Relaxed point defects in CaGa (Cmcm)

Each is one defect in a periodic cell, named by the atoms that it adds and removes. Nearby atoms may have rearranged, and its site needn't be the most stable one. Unless it was free, the lattice is the bulk crystal's, which may come from another functional.

One Ca vacancy (Ca23Ga24), relaxed in r2SCAN:
47
Lattice="0 11.4742 0 6.1654 -5.7371 8.7312 0 -22.9484 -17.4625" pbc="T T T"
Ga 0 -17.882 -16.371
Ga 1.557 -22.148 -14.18
Ca 1.917 -18.939 -14.188
Ga 0 -16.421 -14.085
Ca 0 -13.316 -13.94
Ca 2.143 -15.576 -11.859
Ga 1.986 -12.249 -11.901
Ga 0 -6.488 -11.896
Ca 0 -9.749 -11.713
Ca 4.249 -24.676 -9.823
Ca 2.25 -18.779 -9.756
Ga 4.609 -16.411 -9.831
Ga 2.198 -10.725 -9.774
Ga 0 -5.009 -9.733
Ca 0 -1.699 -9.652
Ca 4.208 -21.232 -7.64
Ga 4.732 -17.846 -7.64
Ca 2.309 -15.647 -7.64
Ga 2.258 -12.25 -7.64
Ca 0 -9.817 -7.64
Ga 0 -6.499 -7.64
Ca 0 -1.699 -5.628
Ca 4.249 -13.202 -5.457
Ga 2.198 -10.725 -5.506
Ca 2.25 -7.304 -5.524
Ga 0 -5.009 -5.547
Ga 4.609 -16.411 -5.449
Ca 0 1.725 -3.567
Ca 2.143 -4.102 -3.421
Ga 1.986 -0.775 -3.379
Ga 0 4.987 -3.383
Ga 4.18 -6.512 -3.17
Ca 4.022 -9.839 -3.128
Ca 0 9.632 -1.34
Ga 0 6.528 -1.195
Ga 1.557 0.801 -1.1
Ca 1.917 4.009 -1.092
Ga 3.967 -4.988 -1.042
Ca 3.916 -1.567 -1.025
Ga 3.908 -6.513 1.091
Ca 1.958 -4.021 1.091
Ga 1.434 -0.635 1.091
Ca 3.856 1.565 1.091
Ga 3.967 -4.988 3.225
Ca 3.916 -1.567 3.208
Ca 4.022 1.635 5.311
Ga 4.18 4.962 5.353

One Ga vacancy (Ca24Ga23), relaxed in r2SCAN:
47
Lattice="0 11.4742 0 6.1654 -5.7371 8.7312 0 -22.9484 -17.4625" pbc="T T T"
Ca 0 -21.362 -16.371
Ga 1.99 -22.172 -14.188
Ca 2.05 -18.847 -14.162
Ca 0 -13.175 -14.15
Ga 0 -16.428 -14.06
Ga 2.036 -12.232 -11.991
Ga 0 -6.501 -11.967
Ca 2.083 -15.532 -11.947
Ca 0 -9.788 -11.943
Ga 4.175 -16.435 -9.823
Ca 4.116 -13.11 -9.848
Ga 2.119 -10.703 -9.802
Ca 2.09 -7.4 -9.793
Ga 0 -4.957 -9.775
Ca 0 -1.648 -9.779
Ca 4.227 -21.36 -7.64
Ga 4.185 -18.017 -7.64
Ca 2.118 -15.544 -7.64
Ga 2.11 -12.23 -7.64
Ca 0 -9.82 -7.64
Ga 0 -6.497 -7.64
Ga 4.175 -16.435 -5.457
Ga 2.119 -10.703 -5.477
Ca 2.09 -7.4 -5.487
Ga 0 -4.957 -5.505
Ca 0 -1.648 -5.5
Ca 4.116 -13.11 -5.431
Ga 4.129 -6.495 -3.26
Ca 2.083 -4.058 -3.333
Ga 2.036 -0.758 -3.288
Ca 0 1.686 -3.336
Ga 0 4.973 -3.312
Ca 4.082 -9.795 -3.215
Ga 0 6.521 -1.219
Ga 4.047 -4.966 -1.071
Ca 4.076 -1.663 -1.062
Ga 1.99 0.776 -1.091
Ca 2.05 4.101 -1.117
Ca 0 9.773 -1.129
Ca 4.047 -9.807 1.091
Ga 4.056 -6.493 1.091
Ga 1.98 -0.806 1.091
Ca 1.938 7.325 1.091
Ca 4.076 -1.663 3.245
Ga 4.047 -4.966 3.254
Ca 4.082 1.679 5.398
Ga 4.129 4.979 5.443
